Relaxed surfaces of Cs2TiTe3 (C2/m)

Miller indices refer to the conventional cell with roughly a = 14.8 Å, b = 8.0 Å, c = 10.8 Å, beta = 122.3°. A slab's termination, or an adsorbate's site, needn't be the most stable one. Unless it was free, the lattice is the bulk crystal's, which may come from another functional.

A (11-1) slab (8 Cs, 12 Te and 4 Ti atoms), relaxed in r2SCAN+rVV10:
24
Lattice="8.4129 0 0 0.2752 10.196 0 0 0 27.3719" pbc="T T F"
Cs 1.585 6.576 8.503
Te 4.329 3.983 8.658
Te 5.951 8.005 8.848
Cs 7.074 1.433 9.107
Ti 5.598 5.657 10.072
Te 2.19 9.876 10.136
Ti 4.429 8.903 10.874
Te 7.788 4.659 10.975
Cs 2.554 2.874 12.02
Te 4.029 6.536 12.058
Te 5.395 0.335 12.395
Cs 8.472 7.959 12.893
Cs 6.296 3.637 14.479
Te 0.686 1.065 14.977
Te 2.327 5.06 15.314
Cs 3.802 8.722 15.352
Te 6.981 6.937 16.397
Ti 1.927 2.693 16.498
Te 4.165 1.72 17.236
Ti 0.758 5.939 17.3
Cs 7.694 10.163 18.265
Te 0.405 3.591 18.524
Te 2.027 7.613 18.713
Cs 4.771 5.02 18.869

A (110) slab (8 Cs, 12 Te and 4 Ti atoms), relaxed in r2SCAN+rVV10 with the first 12 atoms held:
24
Lattice="8.4129 0 0 -3.3983 9.6169 0 0 0 28.5227" pbc="T T F"
Te 4.386 5.901 11.64
Ti -2.804 8.135 11.672
Cs 3.457 2.072 12.227
Te 7.476 0.488 12.624
Te -0.592 7.979 12.933
Cs -1.201 4.307 13.651
Cs 2.542 7.226 14.872
Te 1.933 3.554 15.59
Te 5.676 1.427 15.899
Cs -2.116 9.46 16.296
Ti 4.145 3.398 16.851
Te 5.368 5.632 16.883
Cs 5.958 5.163 8.328
Te 5.586 1.56 8.934
Te -2.389 9.067 9.217
Cs 1.536 7.605 9.867
Ti 7.832 1.449 10.113
Te 0.556 3.735 10.14
Ti 5.32 0.467 18.41
Te 0.785 7.797 18.383
Cs -0.195 3.927 18.656
Te 3.73 2.465 19.306
Te 7.566 0.356 19.589
Cs 3.796 6.37 20.194

A (001) slab (8 Cs, 12 Te and 4 Ti atoms), relaxed in r2SCAN+rVV10:
24
Lattice="7.862 0 0 -3.931 7.4381 0 0 0 33.1655" pbc="T T F"
Te 0 4.834 8.18
Cs 3.931 4.761 8.49
Te 3.931 1.306 9.775
Ti 0 6.246 10.285
Cs 0 1.737 10.489
Te -2.006 5.565 11.929
Te 2.006 5.565 11.929
Cs 3.931 2.127 13.56
Ti 0 4.964 13.59
Te 0 2.479 14.176
Cs 3.931 6.336 15.306
Te 0 6.393 15.699
Te 3.931 3.185 17.467
Cs 0 3.241 17.86
Te 3.931 7.099 18.99
Cs 3.931 0.013 19.606
Ti 3.931 4.614 19.576
Te -1.925 4.012 21.236
Te 1.925 4.012 21.236
Cs 0 0.402 22.676
Ti 3.931 3.331 22.88
Te 3.931 0.834 23.39
Cs 0 4.816 24.676
Te 3.931 4.744 24.985

A (20-1) slab (8 Cs, 12 Te and 4 Ti atoms), relaxed in r2SCAN+rVV10:
24
Lattice="7.862 0 0 -3.931 9.4117 0 0 0 30.0047" pbc="T T F"
Te 0 5.466 8.545
Cs 3.931 5.81 8.609
Cs 0 1.831 9.799
Te 3.931 2.156 9.902
Ti 0 6.303 10.946
Te -2.012 8.005 11.461
Te 2.012 8.005 11.461
Ti 3.931 0.338 11.687
Te 0 4.376 12.626
Cs 3.931 4.792 12.752
Te 3.931 1.291 14.054
Cs 0 0.908 14.592
Cs 0 7.107 15.412
Te 3.931 6.724 15.951
Cs 3.931 3.224 17.253
Te 0 3.64 17.378
Ti 3.931 7.678 18.318
Te 2.012 0.011 18.543
Te 5.85 0.011 18.543
Ti 0 1.713 19.059
Te 3.931 5.859 20.103
Cs 0 6.185 20.206
Cs 3.931 2.206 21.395
Te 0 2.55 21.46

A (13-1) slab (20 Cs, 30 Te and 10 Ti atoms), relaxed in r2SCAN+rVV10:
60
Lattice="13.0453 0 0 2.6988 16.2942 0 0 0 30.4433" pbc="T T F"
Te 15.308 14.833 8.255
Cs 13.786 10.702 9.321
Te 4.411 11.193 9.413
Cs 8.112 11.782 9.589
Te 11.506 13.541 10.03
Ti 3.896 13.619 9.974
Ti 13.626 14.949 10.305
Te 6.058 14.903 10.485
Te 10.499 8.763 10.635
Cs 6.713 0.187 10.824
Cs 0.986 1.578 10.854
Te 10.349 1.04 11.041
Te 12.766 5.238 11.839
Cs 9.06 4.563 12.094
Cs 3.367 6.065 12.146
Te 15.272 13.771 12.07
Te 6.735 7.62 12.43
Ti 12.143 7.641 12.413
Ti 8.872 8.956 12.756
Te 14.233 9.053 12.826
Te 5.434 2.899 13.291
Cs 4.563 10.709 13.266
Te 8.332 11.355 13.439
Cs 12.041 12.103 13.673
Cs 6.301 14.671 14.353
Te 10.482 7.737 14.515
Te 10.079 15.508 14.519
Te 1.517 1.601 14.723
Cs 13.809 16.256 14.699
Ti 6.871 1.617 15.163
Ti 3.625 2.924 15.28
Te 8.979 2.939 15.72
Cs 12.431 4.578 15.744
Te 3.115 5.327 15.924
Te 2.713 13.097 15.929
Cs 6.894 6.164 16.091
Cs 14.199 8.732 16.77
Te 4.863 9.479 17.004
Te 5.062 1.641 17.153
Cs 8.632 10.125 17.177
Te 12.007 11.781 17.617
Ti 4.323 11.878 17.687
Te 6.46 13.214 18.014
Ti 14.098 13.194 18.03
Cs 9.828 14.77 18.297
Cs 4.135 16.272 18.35
Te 10.968 7.064 18.374
Te 13.474 15.597 18.604
Te 13.193 3.5 19.402
Cs 9.51 2.962 19.589
Cs 3.783 4.354 19.619
Te 2.696 12.072 19.808
Te 7.137 5.932 19.958
Ti 12.614 5.885 20.138
Te 1.689 7.293 20.414
Ti 9.299 7.216 20.469
Cs 5.083 9.052 20.854
Te 8.784 9.641 21.03
Cs 12.454 10.132 21.123
Te 10.932 6.001 22.188

A (13-1) slab (28 Cs, 42 Te and 14 Ti atoms), relaxed in r2SCAN+rVV10:
84
Lattice="13.0453 0 0 2.6988 16.2942 0 0 0 35.5298" pbc="T T F"
Te 15.354 14.872 8.232
Cs 13.769 10.66 9.393
Te 4.39 11.177 9.375
Cs 8.097 11.746 9.623
Te 11.497 13.547 9.909
Ti 3.884 13.601 9.959
Ti 13.616 14.952 10.235
Te 6.048 14.849 10.546
Cs 6.695 0.186 10.727
Te 10.484 8.73 10.718
Te 10.339 1.035 10.992
Cs 1.004 1.538 11.012
Cs 9.028 4.581 11.96
Te 12.746 5.219 11.961
Te 15.217 13.741 12.02
Cs 3.329 6.11 12.16
Te 6.707 7.606 12.467
Ti 12.112 7.621 12.52
Ti 8.839 8.936 12.824
Te 14.186 9.052 12.947
Te 5.276 2.871 13.172
Cs 4.537 10.703 13.223
Te 8.286 11.338 13.484
Cs 11.975 12.13 13.578
Cs 6.292 14.691 14.411
Te 10.035 15.515 14.438
Te 10.427 7.714 14.603
Cs 13.767 16.225 14.664
Te 1.451 1.556 14.903
Ti 6.82 1.64 15.007
Ti 3.564 2.94 15.25
Te 8.942 2.962 15.517
Cs 12.354 4.541 15.847
Te 2.782 13.083 15.85
Te 3.028 5.332 15.943
Cs 6.806 6.094 16.11
Cs 14.127 8.695 16.894
Te 4.853 9.429 16.964
Te 5.117 1.747 17.06
Cs 8.608 10.147 17.203
Te 11.982 11.834 17.478
Ti 4.326 11.83 17.632
Ti 14.117 13.172 17.897
Te 6.461 13.168 18.051
Cs 9.835 14.854 18.326
Te 10.627 6.961 18.47
Cs 1.617 0.013 18.636
Te 13.59 15.572 18.566
Cs 8.938 2.613 19.419
Te 12.716 3.375 19.587
Cs 3.39 4.166 19.683
Te 2.616 11.919 19.68
Te 6.802 5.745 20.012
Ti 12.18 5.767 20.28
Ti 8.924 7.067 20.523
Te 1.248 7.152 20.627
Te 5.317 0.994 20.927
Cs 4.676 8.776 20.866
Te 8.408 9.486 21.092
Cs 12.151 10.311 21.119
Cs 6.468 12.871 21.951
Te 10.156 13.664 22.046
Cs 13.906 14.298 22.307
Te 10.468 5.836 22.357
Te 4.257 15.949 22.582
Ti 9.604 16.065 22.705
Ti 3.632 1.086 23.01
Te 9.038 1.101 23.063
Cs 12.415 2.597 23.369
Te 3.226 11.261 23.51
Te 2.998 3.489 23.568
Cs 6.716 4.127 23.57
Cs 1.694 7.169 24.518
Te 5.405 7.672 24.537
Cs 9.049 8.521 24.802
Te 7.959 16.271 24.812
Te 12.395 10.153 24.983
Ti 4.827 10.049 25.295
Ti 14.559 11.4 25.571
Te 6.946 11.454 25.621
Cs 10.346 13.256 25.907
Cs 4.674 14.342 26.137
Te 14.053 13.825 26.154
Te 3.089 10.13 27.297

A (11-2) slab (12 Cs, 18 Te and 6 Ti atoms), relaxed in r2SCAN+rVV10 with the first 16 atoms held:
36
Lattice="8.4129 0 0 3.9488 14.5624 0 0 0 31.4537" pbc="T T F"
Te 4.386 1.684 12.603
Cs 1.558 4.196 13.306
Cs 3.732 8.816 13.735
Te 9.317 11.329 14.438
Te 5.951 5.19 14.602
Ti 5.609 2.542 14.665
Te 7.821 1.323 15.023
Cs 6.491 13.807 15.103
Te 2.208 6.319 16.431
Cs 7.487 8.397 16.351
Ti 4.421 5.1 16.788
Te 4.078 2.452 16.852
Te 4.661 10.876 17.015
Cs 10.246 13.388 17.719
Cs 8.471 3.445 18.148
Te 5.643 5.958 18.851
Te 8.024 6.892 8.289
Cs 5.232 9.325 9.164
Te 9.658 10.504 10.171
Ti 9.273 7.845 10.255
Cs 6.106 4.626 10.643
Te 3.029 6.556 10.692
Te 5.887 11.707 12.027
Cs 11.036 13.645 11.97
Te 7.667 7.844 12.418
Ti 8.101 10.481 12.35
Te 6.311 14.361 19.035
Ti 5.877 11.723 19.104
Te 8.091 10.497 19.426
Cs 2.942 8.559 19.484
Te 7 1.086 20.762
Cs 3.924 3.015 20.81
Ti 4.705 14.359 21.199
Te 4.32 11.7 21.282
Cs 8.746 12.879 22.29
Te 2.005 0.75 23.165

A (021) slab (12 Cs, 18 Te and 6 Ti atoms), relaxed in r2SCAN+rVV10 with the first 18 atoms held:
36
Lattice="10.1997 0 0 2.576 14.6514 0 0 0 28.199" pbc="T T F"
Cs 4.007 13.67 11.808
Te 3.067 6.291 11.957
Te 7.942 0.397 12.255
Te 9.2 7.728 12.326
Te 3.875 1.834 12.624
Cs 5.512 9.107 12.774
Te 7.266 12.397 13.266
Ti 5.574 0.131 13.461
Cs 6.367 4.643 13.461
Ti 8.765 0.935 14.738
Cs 10.548 11.073 14.738
Te 9.649 3.32 14.933
Cs 1.204 6.61 15.425
Te 2.84 13.883 15.575
Te 6.397 0.669 15.944
Te 7.715 7.989 15.873
Te 3.648 9.426 16.242
Cs 2.709 2.047 16.391
Cs 4.244 6.362 8.319
Te 10.768 7.554 8.641
Te 6.698 9.026 9.065
Te 7.401 4.9 9.66
Ti 8.368 7.249 9.803
Cs 9.24 11.569 10.044
Ti 11.57 8.025 11.132
Cs 10.613 3.741 11.276
Te 2.278 10.397 11.414
Te 4.438 5.32 16.785
Cs 6.302 11.976 16.923
Ti 5.346 7.692 17.067
Cs 7.675 4.148 18.155
Ti 8.547 8.468 18.396
Te 9.514 10.816 18.539
Te 10.218 6.69 19.134
Te 6.148 8.163 19.558
Cs 2.471 9.355 19.88

A (13-2) slab (20 Cs, 30 Te and 10 Ti atoms), relaxed in r2SCAN+rVV10 with the first 24 atoms held:
60
Lattice="10.1997 0 0 2.349 22.5357 0 0 0 29.8259" pbc="T T F"
Te 2.026 19.033 12.936
Cs 3.78 22.36 12.894
Te 7.942 1.257 13.114
Ti 11.341 16.648 13.127
Te 3.875 2.735 13.248
Cs 6.367 5.642 13.623
Cs 10.548 12.194 13.851
Te 2.84 15.101 14.226
Ti 5.574 1.188 14.347
Te 8.973 16.579 14.36
Te 7.039 21.338 14.538
Cs 5.285 18.011 14.58
Cs 1.204 7.899 15.246
Te 9.649 4.572 15.288
Ti 8.765 2.186 15.479
Te 7.715 9.331 15.466
Te 3.648 10.809 15.6
Cs 6.14 13.716 15.975
Cs 10.321 20.268 16.203
Te 0.264 0.64 16.578
Te 6.397 2.117 16.712
Ti 5.347 9.262 16.699
Cs 2.709 3.55 16.932
Te 4.463 6.877 16.89
Cs 4.33 6.567 8.304
Te 10.862 7.767 8.416
Te 6.792 9.3 8.586
Cs 9.288 12.009 9.207
Ti 8.459 7.674 9.606
Te 7.476 5.34 9.874
Cs 3.979 14.501 10.578
Te 2.378 11.064 10.678
Te 10.515 15.744 10.735
Ti 1.468 8.685 10.78
Te 6.472 17.295 10.923
Cs 8.973 20.014 11.49
Cs 0.502 4.475 11.616
Te 3.143 7.108 11.915
Te 9.299 8.594 11.999
Ti 8.15 15.701 11.966
Te 7.208 13.33 12.178
Cs 5.598 9.955 12.256
Te 9.48 12.58 17.648
Cs 11.09 15.955 17.57
Te 7.389 17.317 17.827
Ti 8.538 10.209 17.86
Te 3.345 18.802 17.911
Cs 5.987 21.435 18.21
Cs 7.715 5.896 18.336
Te 10.217 8.615 18.903
Ti 5.02 17.226 19.045
Te 6.173 10.166 19.091
Te 4.11 14.846 19.148
Cs 2.509 11.41 19.248
Te 9.212 20.57 19.952
Ti 8.229 18.237 20.22
Cs 7.4 13.901 20.619
Te 9.897 16.61 21.24
Te 5.827 18.144 21.41
Cs 2.158 19.343 21.522

A (31-1) slab (12 Cs, 18 Te and 6 Ti atoms), relaxed in r2SCAN+rVV10 with the first 14 atoms held:
36
Lattice="10.1997 0 0 -4.3666 12.6639 0 0 0 30.3865" pbc="T T F"
Cs -1.431 4.742 12.714
Cs 4.461 1.184 13.487
Te 3.353 11.942 13.826
Te 2.258 4.415 14.126
Cs 6.635 9.998 14.202
Ti 4.626 5.585 14.52
Te -0.264 7.861 14.839
Te 6.324 3.991 15.548
Ti 1.435 6.266 15.867
Cs -0.575 1.853 16.185
Te 3.803 7.436 16.26
Te -1.66 12.574 16.561
Cs 1.599 10.668 16.899
Cs 7.491 7.109 17.672
Te 2.335 0.841 8.243
Cs 1.367 11.936 8.449
Te 4.974 11.001 10.048
Cs 3.567 3.75 10.335
Ti -2.81 12.222 10.274
Te 6.985 2.02 10.681
Te -0.971 10.726 11.233
Ti 8.621 0.309 11.669
Te 0.818 1.335 12.188
Cs 2.308 8.762 12.215
Te 5.469 6.587 12.337
Te 0.591 5.265 18.05
Cs 3.752 3.089 18.171
Te 5.242 10.516 18.199
Ti -2.561 11.542 18.718
Te 7.031 1.125 19.153
Te -0.925 9.832 19.705
Cs 2.493 8.101 20.052
Ti 4.504 12.293 20.112
Te 1.086 0.85 20.339
Cs 0.327 12.579 21.938
Te 3.725 11.01 22.144

A (22-1) slab (16 Cs, 24 Te and 8 Ti atoms), relaxed in r2SCAN+rVV10 with the first 18 atoms held:
48
Lattice="8.4129 0 0 -3.1231 18.5626 0 0 0 30.6946" pbc="T T F"
Cs 2.542 5.319 12.98
Te 0.988 14.218 12.95
Ti 4.145 1.035 13.449
Ti 2.21 16.291 13.784
Te 5.368 3.108 14.283
Cs 3.814 12.007 14.252
Te 4.423 15.692 14.905
Cs 6.297 6.891 15.113
Te 2.278 8.512 15.313
Te 0.68 17.787 15.381
Cs 8.196 0.845 15.581
Te -1.466 10.607 15.79
Te 0.712 4.628 16.412
Cs -0.856 14.291 16.442
Ti 0.747 10.008 16.911
Ti 1.935 6.701 17.246
Cs 3.538 2.417 17.714
Te 1.97 12.08 17.744
Cs 1.522 7.664 8.472
Te 6.151 9.265 8.465
Te 2.236 11.264 8.763
Te 4.358 5.374 9.469
Cs 2.491 14.795 9.544
Ti 4.458 10.764 9.897
Ti 5.618 7.421 10.301
Cs 7.041 3.092 10.825
Te 5.514 12.915 10.808
Te -0.639 6.721 11.532
Te 4.029 8.932 11.832
Te 2.579 18.077 11.823
Cs -0.059 10.523 11.935
Cs -1.84 16.49 11.943
Te 1.927 1.644 12.36
Te 4.154 6.092 18.334
Cs 4.798 9.808 18.752
Cs 3.017 15.776 18.76
Te 0.379 8.222 18.871
Te -1.072 17.367 18.862
Te 6.719 1.015 19.162
Cs 7.452 4.644 19.869
Te 5.856 13.384 19.886
Ti 0.463 0.315 20.394
Ti -1.501 15.535 20.797
Te 1.723 2.362 21.226
Cs 0.467 11.503 21.15
Te 0.721 15.035 21.931
Cs 4.559 0.072 22.223
Te 5.219 17.034 22.23

A (010) slab (12 Cs, 18 Te and 6 Ti atoms), relaxed in r2SCAN+rVV10:
36
Lattice="10.8458 0 0 3.0662 12.6798 0 0 0 28.2506" pbc="T T F"
Te 0 0 8.189
Ti 1.027 1.46 10.149
Ti 12.885 11.22 10.149
Te 3.583 1.486 10.243
Te 10.939 3.84 10.249
Te 2.973 8.84 10.249
Te 10.329 11.194 10.243
Cs 7.501 2.219 10.283
Cs 3.616 5.195 10.287
Cs 10.296 7.485 10.287
Cs 6.411 10.461 10.283
Te 6.956 6.34 12.083
Te 0 0 12.156
Cs 3.212 1.18 14.125
Te 6.773 2.524 14.125
Cs 10.408 3.783 14.125
Ti 5.927 4.926 14.125
Te 3.385 5.014 14.125
Te 10.527 7.665 14.125
Ti 7.985 7.754 14.125
Cs 3.504 8.896 14.125
Te 7.139 10.155 14.125
Cs 10.7 11.5 14.125
Te 0 0 16.095
Te 6.956 6.34 16.168
Te 3.583 1.486 18.008
Cs 7.501 2.219 17.967
Te 10.939 3.84 18.002
Cs 3.616 5.195 17.964
Cs 10.296 7.485 17.964
Te 2.973 8.84 18.002
Cs 6.411 10.461 17.967
Te 10.329 11.194 18.008
Ti 1.027 1.46 18.102
Ti 12.885 11.22 18.102
Te 0 0 20.062
